Relaxed crystal structures

LiLaF4 (I41/a), relaxed in r2SCAN:
{"group": "I4_1/a", "origin": 2, "cell": {"a": 5.312, "c": 11.646}, "sites": [["Li", "4a", 0, 0.25, 0.125], ["La", "4b", 0, 0.25, 0.625], ["F", "16f", 0.1503, 0.0228, 0.7957]]}

YbBeF4 (I41/a), relaxed in r2SCAN:
{"group": "I4_1/a", "origin": 2, "cell": {"a": 4.887, "c": 11.285}, "sites": [["Be", "4a", 0, 0.25, 0.125], ["Yb", "4b", 0, 0.25, 0.625], ["F", "16f", 0.1207, 0.992, 0.8012]]}

CdBeF4 (I41/a), relaxed in r2SCAN:
{"group": "I4_1/a", "origin": 2, "cell": {"a": 4.797, "c": 11.023}, "sites": [["Be", "4a", 0, 0.25, 0.125], ["Cd", "4b", 0, 0.25, 0.625], ["F", "16f", 0.1321, 0.9948, 0.8007]]}

CaYbF4 (P4/nmm), relaxed in r2SCAN:
{"group": "P4/nmm", "origin": 2, "cell": {"a": 3.882, "c": 10.997}, "sites": [["Ca", "2c", 0.25, 0.25, 0.1227], ["Yb", "2c", 0.25, 0.25, 0.6272], ["F", "2a", 0.75, 0.25, 0], ["F", "2b", 0.75, 0.25, 0.5], ["F", "4f", 0.75, 0.25, 0.246]]}

LiGaF4 (P21/c), relaxed in r2SCAN:
{"group": "P2_1/c", "cell": {"a": 5.465, "b": 4.593, "c": 5.477, "beta": 114.21}, "sites": [["Ga", "2a", 0, 0, 0], ["Li", "2d", 0.5, 0, 0.5], ["F", "4e", 0.1428, 0.2815, 0.8311], ["F", "4e", 0.677, 0.3109, 0.3641]]}

MgZnF4 (P21/c), relaxed in r2SCAN:
{"group": "P2_1/c", "cell": {"a": 5.59, "b": 4.667, "c": 5.589, "beta": 112.94}, "sites": [["Zn", "2a", 0, 0, 0], ["Mg", "2d", 0.5, 0, 0.5], ["F", "4e", 0.1559, 0.3068, 0.8545], ["F", "4e", 0.6461, 0.2996, 0.3425]]}
